Relaxed surfaces of ZnSiAsP (Cc)

Miller indices refer to the conventional cell with roughly a = 7.7 Å, b = 7.7 Å, c = 6.6 Å, beta = 126.0°. A slab's termination, or an adsorbate's site, needn't be the most stable one. Unless it was free, the lattice is the bulk crystal's, which may come from another functional.

A (010) slab (6 As, 6 P, 6 Si and 6 Zn atoms), relaxed in r2SCAN+rVV10:
24
Lattice="6.557 0 0 2.0333 6.2897 0 0 0 23.7579" pbc="T T F"
P 4.267 5.488 6.654
As 6.69 2.288 6.943
Si 0.429 0.016 7.455
Zn 4.487 3.327 7.478
Zn 5.157 6.247 8.755
As 7.465 5.405 8.914
Si 0.999 3.044 8.989
P 3.14 2.301 9.082
P 6.435 2.329 10.839
Si 4.274 3.002 10.915
As 4.234 5.359 10.894
Zn 8.516 6.27 10.99
Zn 7.5 3.126 12.768
Si 5.291 6.147 12.842
As 3.217 2.214 12.864
P 7.452 5.474 12.919
P 4.156 5.445 14.676
As 6.449 2.26 14.844
Si 2.016 6.189 14.769
Zn 4.14 3.102 15.003
Zn 3.47 0.182 16.28
Si 1.446 3.161 16.303
As 7.707 5.433 16.815
P 3.25 2.343 17.104

A (010) slab (6 As, 6 P, 6 Si and 6 Zn atoms), relaxed in r2SCAN+rVV10:
24
Lattice="6.557 0 0 2.0333 6.2897 0 0 0 23.7543" pbc="T T F"
As 7.668 5.424 6.596
P 3.234 2.427 7.052
Zn 3.602 0.109 7.433
Si 1.259 3.372 7.509
P 6.438 2.264 8.855
Si 4.305 3.029 8.922
Zn 8.459 6.161 8.881
As 4.211 5.372 9.079
Zn 7.525 3.083 10.827
As 3.244 2.226 10.886
P 7.429 5.451 10.909
Si 5.284 6.16 11.015
Si 2.005 6.16 12.739
P 4.151 5.451 12.845
As 6.523 2.226 12.868
Zn 4.247 3.083 12.927
As 7.489 5.372 14.675
Si 1.026 3.029 14.832
P 3.16 2.264 14.899
Zn 5.18 6.161 14.874
Si 4.538 3.372 16.245
Zn 0.324 0.109 16.321
P 6.513 2.427 16.703
As 4.389 5.424 17.158

A (20-1) slab (6 As, 6 P, 6 Si and 6 Zn atoms), relaxed in r2SCAN+rVV10 with the first 8 atoms held:
24
Lattice="6.5821 0 0 -2.0286 6.2617 0 0 0 23.7412" pbc="T T F"
As 5.076 4.634 10.844
Si 5.014 2.286 10.854
P 2.864 1.594 10.954
Zn 0.774 5.505 10.961
As -0.43 1.56 12.78
Si 1.784 2.343 12.791
P 1.78 4.602 12.891
Zn 3.998 5.385 12.898
As 2.647 1.634 6.599
P -1.539 4.872 7.013
Zn 4.722 2.542 7.442
Si 0.43 5.828 7.451
Zn 1.76 2.174 8.908
As 1.818 4.655 8.888
Si 4.016 5.495 8.899
P 6.074 1.491 9.028
As 2.849 1.471 14.686
Si 0.731 5.385 14.752
Zn 5.143 2.266 14.937
P -1.417 4.647 14.862
Si 3.837 5.79 16.228
Zn 1.403 2.439 16.33
As 1.763 4.834 16.792
P 6.013 1.498 17.054

A (110) slab (12 As, 12 P, 12 Si and 12 Zn atoms), relaxed in r2SCAN+rVV10 with the first 20 atoms held:
48
Lattice="6.557 0 0 2.0333 9.9752 0 0 0 28.5855" pbc="T T F"
Zn 5.31 4.772 11.246
Zn 3.048 9.759 11.246
As 4.305 2.629 11.852
As 2.043 7.617 11.852
Zn 2.032 3.164 12.553
Zn 6.327 8.151 12.553
P 0.96 1.16 13.159
P 5.255 6.148 13.159
Si 5.372 1.628 13.689
Si 3.11 6.616 13.689
P 1.977 4.754 14.291
P 6.272 9.741 14.291
Si 2.094 0.189 14.858
Si 6.389 5.177 14.858
As 5.322 3.174 15.461
As 3.06 8.161 15.461
Zn 3.048 3.75 16.128
Zn 7.343 8.738 16.128
As 2.043 1.607 16.734
As 6.338 6.595 16.734
As 4.568 9.425 7.182
Zn 2.314 8.973 8.023
P 2.959 1.687 8.059
Zn 6.278 4.702 8.082
P 7.443 7.044 8.229
Si 0.906 2.651 8.704
Si 5.378 7.875 8.871
P 4.34 5.875 9.268
P 6.329 0.816 9.42
Si 2.136 6.158 9.949
Si 4.186 1.201 9.959
As 1.1 4.132 10.59
As 5.314 9.21 10.74
Zn 6.323 2.153 17.422
Zn 4.051 7.212 17.476
P 5.202 0.139 17.961
P 3.086 5.112 17.998
Si 3.112 0.619 18.594
Si 7.543 5.667 18.576
P 6.4 3.797 19.122
P 3.868 8.812 19.359
Si 4.33 4.509 19.82
Si 8.15 9.216 19.785
Zn 4.991 6.914 20.319
As 3.438 2.182 20.456
As 7.438 7.047 20.496
Zn 0.757 2.287 20.682
As 5.475 0.867 21.51

A (221) slab (12 As, 12 P, 12 Si and 12 Zn atoms), relaxed in r2SCAN+rVV10 with the first 16 atoms held:
48
Lattice="5.4765 0 0 -0.0565 15.2289 0 0 0 23.6231" pbc="T T F"
As 4.86 3.192 10.839
Zn 3.324 5.091 10.843
As 4.788 7.041 10.799
Si 3.404 8.939 10.804
P 4.675 10.805 10.837
Si 3.448 12.705 10.844
Zn 3.434 1.215 10.91
P 4.76 14.542 10.906
As 2.019 12.698 12.713
Si 0.636 14.595 12.718
P 1.964 1.233 12.751
Si 0.736 3.132 12.759
P 2.048 4.969 12.82
Zn 0.666 6.872 12.824
As 2.092 8.848 12.754
Zn 0.556 10.748 12.757
As 4.967 11.036 6.637
As 5.117 7.085 6.754
P 4.756 14.73 6.825
P 4.929 3.165 7.012
Zn 3.813 9.012 7.411
Si 3.839 12.796 7.424
Zn 3.78 5.216 7.465
Si 3.841 1.336 7.561
Si 0.67 7.047 8.824
As 2.01 1.369 8.91
Si 0.694 3.329 8.88
P 1.963 5.169 8.918
Zn 0.588 10.738 8.894
As 2.076 12.731 8.932
Zn 0.551 14.629 8.896
P 2.043 8.879 8.97
Zn 3.257 1.217 14.743
As 4.779 3.133 14.663
Si 3.337 5.024 14.737
P 4.664 6.88 14.664
Si 3.439 8.754 14.692
P 4.697 10.65 14.708
As 4.775 14.536 14.655
Zn 3.366 12.562 14.771
Si 0.98 10.745 16.006
Si 1.081 14.531 16.138
Zn 0.958 6.781 16.151
Zn 1.151 2.973 16.257
As 2.163 8.886 16.681
As 2.367 4.967 16.836
P 1.954 12.573 16.751
P 2.207 0.969 16.907

A (22-3) slab (12 As, 12 P, 12 Si and 12 Zn atoms), relaxed in r2SCAN+rVV10 with the first 16 atoms held:
48
Lattice="5.4765 0 0 -0.0713 15.3205 0 0 0 23.566" pbc="T T F"
Si 0.756 0.635 10.781
As 4.921 2.587 10.816
Si 0.796 4.507 10.822
As 4.844 6.375 10.776
P 4.728 10.245 10.818
Zn 0.608 12.166 10.82
Zn 0.723 8.405 10.887
P 4.809 14.146 10.886
As 2.14 0.684 12.679
P 2.024 4.554 12.721
Zn 3.38 6.475 12.723
Si 3.457 10.265 12.684
As 2.145 12.217 12.719
Si 3.497 14.137 12.725
Zn 3.495 2.714 12.79
P 2.105 8.455 12.789
As 4.718 2.385 6.629
P 4.523 6.281 6.832
As 4.774 13.968 6.768
P 4.693 10.261 7.021
Zn 0.32 4.432 7.433
Zn 0.268 8.157 7.392
Si 0.357 0.631 7.455
Si 0.352 12.06 7.556
Zn 3.465 2.582 8.808
Si 3.528 6.314 8.787
P 2.036 0.651 8.925
As 2.147 8.242 8.899
Si 3.493 10.137 8.915
As 2.164 12.094 8.912
Zn 3.453 14.151 8.936
P 2.119 4.517 8.964
P 4.954 2.73 14.649
Si 0.75 4.618 14.601
As 4.925 6.548 14.63
As 4.852 10.31 14.611
P 4.74 14.154 14.611
Zn 0.705 0.735 14.674
Si 0.857 8.456 14.718
Zn 0.78 12.306 14.775
Si 3.216 2.697 15.96
Si 3.036 14.113 16.052
Zn 3.092 6.682 16.169
Zn 2.975 10.425 16.175
As 1.978 4.522 16.619
P 1.795 8.507 16.702
As 2.164 0.798 16.759
P 1.989 12.447 16.857
